Relaxed structures: amorphous Ga62In38 oxide

A learned potential made each cell by melting and quenching, and DFT then relaxed it at 0 K.

A cell of the glass, with its volume free (Ga25In15O60), relaxed in r2SCAN+rVV10:
100
Lattice="10.7305 0 0 0 10.7305 0 0 0 10.7305" pbc="T T T"
O 6.87 5.773 0.013
Ga 10.204 0.422 0.314
O 8.53 10.275 0.332
Ga 7.098 7.501 0.537
In 2.212 8.902 0.479
Ga 9.355 3.408 0.633
Ga 3.903 5.417 0.558
Ga 6.393 3.98 0.715
O 2.524 1.835 0.805
O 2.214 4.762 0.834
O 5.431 2.275 0.944
In 10.508 6.689 1.264
Ga 1.741 3.192 1.742
O 7.888 3.57 1.823
O 5.15 5.04 1.793
O 3.657 8.182 1.83
O 10.614 3.247 2.005
O 0.893 8.72 2.144
O 10.016 0.544 2.186
O 6.763 8.069 2.238
Ga 8.247 10.422 2.182
O 6.591 0.269 2.633
Ga 5.317 1.673 2.684
In 5.146 9.377 2.745
O 1.199 6.2 2.806
O 9.251 6.315 2.868
O 4.028 0.428 3.227
Ga 2.555 7.441 3.174
O 8.886 9.11 3.286
Ga 10.671 1.84 3.436
O 1.72 2.448 3.525
Ga 7.89 7.43 3.644
Ga 0.001 9.412 3.607
In 8.411 4.271 3.722
Ga 5.177 5.103 3.651
O 5.205 3.14 3.801
O 6.897 5.763 3.929
O 3.762 6.264 4.016
Ga 0.055 6.29 4.248
O 9.227 2.437 4.356
O 0.568 0.217 4.618
O 2.53 8.698 4.572
In 2.68 1.009 4.731
O 5.528 9.01 4.758
O 10.646 8.068 4.932
O 9.552 5.337 5.227
O 7.816 7.577 5.539
O 8.563 0.126 5.563
O 7.318 3.688 5.575
O 1.492 5.85 5.57
Ga 5.409 3.078 5.722
O 5.037 4.956 5.692
Ga 3.993 8.965 5.702
Ga 8.088 1.956 5.784
O 6.199 1.315 5.912
Ga 3.368 5.78 5.86
In 7.17 9.447 6.028
O 3.43 2.487 6.116
In 7.098 5.744 6.303
In 1.421 7.783 6.368
O 3.339 10.528 6.495
In 10.268 10.575 6.611
O 3.559 7.518 6.833
O 0.365 3.583 6.879
Ga 10.273 5.21 6.91
Ga 2.216 3.188 7.388
In 4.97 0.812 7.539
O 0.79 1.196 7.605
O 8.78 2.141 7.6
O 3.12 4.866 7.608
O 0.847 9.264 7.605
O 5.802 9.492 7.613
O 5.759 3.298 7.71
O 8.609 5.353 7.846
O 5.88 6.263 8.025
O 0.376 6.541 7.966
O 8.883 9.484 8.051
Ga 10.524 2.554 8.433
Ga 4.839 4.788 8.394
Ga 7.268 2.593 8.588
In 2.139 10.7 8.578
O 3.513 1.592 8.822
In 4.717 7.926 8.762
O 6.409 1.059 9.098
O 1.415 3.418 9.132
In 10.309 8.308 9.099
In 7.321 9.991 9.345
In 1.579 5.472 9.496
O 3.369 9.382 9.551
Ga 8.395 5.535 9.67
O 3.555 6.48 9.846
O 7.745 3.613 10.01
O 4.646 4.044 10.102
O 9.931 2.026 10.187
O 0.683 10.103 10.181
O 6.081 8.621 10.258
O 0.984 7.336 10.433
Ga 3.936 2.29 10.5
O 8.861 7.42 10.453
O 9.996 5.023 10.6

A cell of the glass, with its volume free (Ga25In15O60), relaxed in r2SCAN+rVV10:
100
Lattice="10.7245 0 0 0 10.7245 0 0 0 10.7245" pbc="T T T"
O 10.671 1.022 0.117
In 6.81 3.492 0.054
O 5.357 9.569 0.221
O 8.119 5.244 0.316
Ga 3.927 4.458 0.387
O 2.706 0.31 0.471
In 6.507 6.661 0.473
Ga 6.276 0.295 0.826
O 8.612 2.634 0.858
Ga 0.574 7.513 0.912
In 3.53 8.878 0.966
O 8.04 10.558 1.077
O 9.937 8.851 1.26
O 5.304 3.552 1.47
O 4.714 7.278 1.725
In 9.618 1.111 1.935
In 9.256 4.54 1.886
O 2.991 4.73 1.952
O 7.344 7.422 2.226
Ga 2.297 0.522 2.277
O 1.93 7.259 2.263
O 10.173 6.483 2.409
O 5.937 0.979 2.481
Ga 8.999 8.003 2.616
O 10.644 3.236 2.696
Ga 4.845 2.421 2.814
O 3.318 9.839 2.905
O 0.597 0.252 2.95
O 3.049 2.019 3.006
Ga 3.557 6.2 2.961
In 1.833 3.648 3.369
Ga 5.876 7.608 3.36
O 8.066 4.104 3.568
O 5.428 5.778 3.689
Ga 0.834 6.756 3.803
O 8.917 1.196 3.919
O 9.138 9.03 4.144
In 7.065 0.365 4.168
O 2.287 5.507 4.317
O 6.335 9.111 4.337
O 4.064 7.562 4.397
Ga 10.714 10.003 4.441
O 5.217 3.178 4.457
Ga 6.554 4.562 4.468
Ga 2.918 8.983 4.48
O 1.138 8.49 4.574
In 9.637 3.043 4.659
O 10.587 5.793 5.067
O 5.247 0.692 5.176
O 7.527 6.814 5.157
O 0.979 3.074 5.271
Ga 7.817 8.579 5.651
O 0.228 0.109 6.049
Ga 4.831 2.266 6.059
In 5.047 6.552 6.088
O 3.433 9.611 6.157
O 7.636 10.408 6.192
O 8.781 3.846 6.305
O 6.129 4.802 6.291
Ga 5.318 9.979 6.289
In 1.405 5.092 6.359
In 8.986 6.015 6.407
O 5.986 8.301 6.912
In 1.263 1.766 6.979
O 9.246 8.277 7.043
O 3.313 5.91 7.074
O 3.406 1.985 7.163
O 6.249 2.382 7.25
Ga 7.363 3.88 7.492
In 9.37 10.49 7.478
O 1.437 3.678 7.847
O 10.567 5.911 7.844
Ga 2.779 9.333 7.847
O 1.598 7.928 7.884
O 5.162 10.711 8.107
O 10.193 1.577 8.167
O 7.948 5.474 8.306
Ga 10.554 7.758 8.409
O 2.057 0.135 8.608
Ga 6.701 1.196 8.588
Ga 2.904 6.744 8.67
O 3.962 8.258 8.942
In 6.026 8.939 8.979
O 7.768 10.473 9.012
O 7.889 2.757 9.07
In 3.71 1.371 9.29
O 10.254 9.497 9.269
Ga 9.39 5.431 9.485
Ga 1.551 4.117 9.576
Ga 9.654 2.296 9.817
O 7.566 7.993 10.004
O 2.48 5.666 10.072
O 5.719 1.579 10.212
O 2.962 3.069 10.249
O 10.494 3.997 10.157
O 5.405 5.184 10.198
O 10.339 6.893 10.151
Ga 1.064 10.397 10.197
Ga 8.763 9.378 10.51
O 1.719 8.681 10.7

A cell of the glass, with its volume free (Ga24In16O60), relaxed in r2SCAN+rVV10:
100
Lattice="10.8573 0 0 0 10.8573 0 0 0 10.8573" pbc="T T T"
O 1.003 4.726 0.135
O 5.374 7.305 0.136
O 6.765 2.979 0.187
Ga 5.208 9.19 0.221
O 8.467 5.513 0.382
O 7.378 8.981 0.499
In 1.786 8.553 0.638
Ga 2.753 0.385 0.778
In 10.456 0.156 1.108
O 8.232 0.445 1.238
In 5.012 3.547 1.267
O 10.52 8.883 1.3
O 0.565 2.023 1.37
O 3.779 1.664 1.547
Ga 2.12 5.538 1.493
Ga 7.611 2.111 1.589
O 5.383 10.163 1.8
O 1.908 10.166 2.09
O 3.582 4.694 2.201
Ga 8.138 5.037 2.184
O 8.825 3.306 2.304
O 6.326 5.198 2.4
O 2.71 7.329 2.452
In 7.289 9.801 2.505
O 6.107 2.198 2.643
O 0.781 5.012 2.726
Ga 4.899 0.788 2.853
In 10.796 3.124 2.957
In 4.585 6.293 3.105
Ga 10.109 8.903 3.088
O 10.112 10.762 3.336
O 8.404 8.384 3.384
O 9.105 5.773 3.639
O 5.773 7.835 3.76
In 2.311 9.087 3.792
Ga 0.088 6.136 3.973
O 0.452 7.944 4.089
O 3.842 10.678 4.121
O 6.512 10.798 4.217
In 7.556 6.941 4.646
O 0.274 2.27 4.763
O 4.902 2.24 5.014
Ga 10.537 0.48 5.063
O 3.994 5.552 5.096
In 5.201 9.265 5.223
O 1.42 10.54 5.374
Ga 6.455 1.237 5.532
O 0.931 5.487 5.517
Ga 4.377 3.852 5.694
O 3.175 8.488 5.709
In 3.217 0.979 5.778
O 6.859 5.331 5.865
O 9.251 0.027 6.232
O 8.94 7.525 6.191
O 7.674 2.253 6.354
O 2.798 2.948 6.441
O 6.249 7.924 6.443
In 0.73 3.508 6.469
O 5.355 0.071 6.606
O 9.659 4.352 6.581
In 2.719 6.441 6.562
Ga 7.871 4.025 6.684
Ga 1.712 9.337 6.837
In 10.364 6.31 6.977
O 1.139 7.622 7.22
Ga 5.748 6.073 7.291
O 5.014 4.294 7.375
Ga 7.754 8.015 7.498
O 0.396 1.834 7.649
O 2.988 10.854 7.765
In 9.297 1.203 7.92
O 0.512 10.088 8.028
O 1.863 5.033 8.134
O 4.198 6.783 8.133
Ga 4.832 0.121 8.402
O 7.101 6.548 8.519
In 3.458 3.546 8.648
O 7.613 3.921 8.565
Ga 1.472 0.726 8.773
O 7.528 1.001 8.95
O 4.882 1.913 8.88
O 10.072 5.807 8.979
O 8.548 8.747 8.952
Ga 6.573 2.554 9.265
Ga 10.384 9.157 9.262
O 5.883 9.921 9.473
Ga 1.019 6.025 9.593
O 2.141 2.309 9.674
Ga 9 4.478 9.715
O 9.839 2.867 9.893
Ga 4.226 6.317 9.947
O 0.595 7.856 9.912
O 9.647 10.733 9.958
Ga 7.777 10.36 10.083
O 4.469 4.51 10.236
O 1.269 0.067 10.534
In 7.462 7.138 10.472
Ga 0.668 2.956 10.609
O 3.464 9.682 10.737
O 2.575 6.618 10.752

A cell of the glass, with its volume free (Ga25In15O60), relaxed in r2SCAN+rVV10:
100
Lattice="10.6982 0 0 0 10.6982 0 0 0 10.6982" pbc="T T T"
In 1.129 6.205 0.035
O 8.765 7.945 0.073
O 4.28 8.92 0.375
O 0.235 1.957 0.467
O 10.189 4.841 0.454
In 6.839 8.833 0.521
In 2.412 2.423 0.647
O 7.936 2.362 0.726
O 0.316 9.832 0.704
O 5.085 4.456 0.939
O 2.945 0.478 1.228
Ga 9.787 8.638 1.545
Ga 6.647 3.515 1.552
O 7.651 5.089 1.679
O 5.929 7.285 1.678
O 0.003 6.938 1.838
O 8.202 9.477 2.039
In 9.543 1.756 2.054
O 2.555 3.814 2.135
Ga 9.501 5.283 2.104
Ga 1.467 10.404 2.109
Ga 3.92 5.032 2.386
In 4.29 8.383 2.425
O 3.025 6.691 2.493
O 5.873 2.499 2.801
O 5.469 10.063 2.873
O 0.791 1.216 2.956
O 9.921 3.651 3.045
Ga 6.883 6.316 2.965
O 0.035 9.24 3.257
O 2.566 9.323 3.314
O 5.433 5.209 3.503
Ga 5.278 1.049 3.63
In 1.248 7.44 3.605
In 1.334 3.104 3.675
O 8.902 0.852 3.842
O 8.723 5.934 3.812
In 7.321 9.682 3.915
O 0.837 5.502 4.227
O 6.738 7.693 4.287
O 3.593 1.27 4.409
Ga 10.198 10.39 4.74
O 2.95 3.81 4.835
Ga 9.611 4.434 4.859
Ga 2.694 10.403 4.875
O 6.504 0.666 5.061
Ga 5.171 5.19 5.301
Ga 8.009 1.72 5.35
O 3.642 6.226 5.409
O 8.884 9.145 5.398
O 0.334 3.321 5.546
O 1.091 0.26 5.587
In 8.292 7.09 5.614
O 8.141 3.502 5.702
Ga 1.948 5.143 5.651
O 1.468 7.985 5.781
O 3.954 9.387 5.796
Ga 3.746 2.512 5.919
O 5.249 3.554 6.118
O 9.781 5.743 6.284
O 6.557 5.887 6.347
Ga 3.233 7.75 6.284
O 9.269 0.838 6.439
In 0.374 1.834 7.017
O 4.211 1.125 7.066
Ga 4.829 10.164 7.3
O 2.498 2.869 7.423
O 1.817 5.719 7.387
O 6.426 9.414 7.51
In 6.68 3.823 7.632
In 8.5 9.872 7.569
In 0.577 7.55 7.685
In 6.113 7.312 7.775
O 8.279 7.655 7.756
Ga 9.64 4.872 7.872
O 4.063 7.676 7.929
O 10.492 9.391 8.045
O 6.975 1.953 8.347
O 10.163 3.214 8.374
Ga 2.986 1.277 8.476
In 3.109 4.608 8.595
O 5.142 4.899 8.722
O 1.175 0.935 8.791
O 8.018 5.01 8.774
O 3.687 10.113 8.89
O 10.329 6.226 9.002
Ga 8.484 6.733 9.446
O 8.884 0.108 9.529
O 1.525 7.989 9.615
Ga 3.346 8.19 9.622
Ga 0.039 10.371 9.62
O 6.453 7.114 9.815
Ga 7.489 1.276 9.929
O 3.899 1.914 9.967
Ga 10.642 3.406 10.12
O 1.745 4.099 10.082
O 3.418 6.311 10.259
Ga 5.238 5.818 10.41
O 6.211 0.043 10.587
Ga 4.338 0.104 10.647

A cell of the glass, with its volume free (Ga25In15O60), relaxed in r2SCAN+rVV10:
100
Lattice="10.7564 0 0 0 10.7564 0 0 0 10.7564" pbc="T T T"
Ga 1.627 2.47 0.244
O 6.916 6.246 0.162
O 10.574 2.87 0.334
O 4.974 0.881 0.427
In 2.67 6.07 0.383
O 9.289 8.023 0.45
O 6.77 9.223 0.446
O 9.843 5.237 0.734
O 6.779 3.555 0.915
Ga 7.941 4.947 1.152
O 0.61 9.877 1.174
O 1.23 7.284 1.26
O 1.785 4.188 1.412
Ga 7.186 7.686 1.351
In 9.21 10.059 1.412
O 3.374 9.745 1.572
O 2.253 1.491 1.674
Ga 10.14 6.898 1.752
Ga 3.991 0.806 1.985
Ga 10.64 3.835 1.975
O 4.001 5.738 2.079
O 4.443 2.832 2.178
Ga 1.96 8.706 2.211
O 8.233 6.407 2.333
Ga 3.209 4.143 2.611
Ga 6.199 3.277 2.655
O 8.814 3.911 2.738
O 9.588 0.754 2.788
In 0.857 0.823 3.021
O 6.1 7.965 2.967
O 8.903 8.769 3.023
O 7.112 1.906 3.449
Ga 4.611 6.889 3.392
O 0.237 2.856 3.523
O 10.652 6.465 3.512
O 6.261 4.827 3.634
O 3.098 7.925 3.62
O 4.57 0.3 3.718
Ga 9.004 2.24 3.674
O 1.124 9.531 3.725
Ga 7.387 8.626 4.146
O 2.687 4.349 4.331
In 8.31 5.407 4.311
Ga 6.036 0.996 4.637
In 10.292 8.305 4.648
In 3.2 9.715 4.684
O 2.053 0.932 4.836
O 7.319 10.275 4.91
In 1.023 5.443 5.061
O 5.073 2.731 5.161
O 4.8 6.37 5.179
O 8.225 7.387 5.304
Ga 5.507 4.652 5.407
O 9.083 1.94 5.521
O 9.861 4.802 5.587
In 2.921 2.704 5.664
O 10.036 10.05 5.801
O 4.792 9.273 6.012
Ga 0.879 0.087 6.127
O 0.586 7.215 6.116
Ga 8.472 0.309 6.215
O 7.204 4.843 6.171
O 6.354 1.007 6.556
O 2.109 9.55 6.622
In 10.317 3.141 6.704
O 1.549 4.044 6.703
In 4.638 7.441 6.93
O 4.358 4.14 7.004
O 1.002 1.516 7.242
O 3.818 1.306 7.306
Ga 5.478 2.602 7.257
In 7.964 6.423 7.331
Ga 5.021 10.612 7.253
Ga 1.511 8.005 7.488
O 2.895 6.823 7.786
O 8.763 0.487 8.028
O 6.016 6.62 8.169
In 2.821 4.685 8.315
O 8.405 8.319 8.314
Ga 2.347 1.1 8.562
O 9.744 3.166 8.683
O 5.603 9.745 8.711
O 6.255 2.62 8.848
O 9.468 5.919 8.783
O 0.582 8.491 9.063
In 7.571 9.985 9.294
Ga 9.704 1.454 9.418
Ga 9.701 7.64 9.425
O 2.856 10.218 9.396
O 2.82 2.635 9.582
O 1.344 5.248 9.647
O 0.728 0.876 9.743
Ga 10.384 4.56 9.756
Ga 5.412 6.299 9.878
O 4.237 4.844 10.025
Ga 1.228 9.871 10.214
In 5.111 2.854 10.481
O 4.152 7.516 10.485
O 8.678 0.465 10.588
In 4.611 9.585 10.606
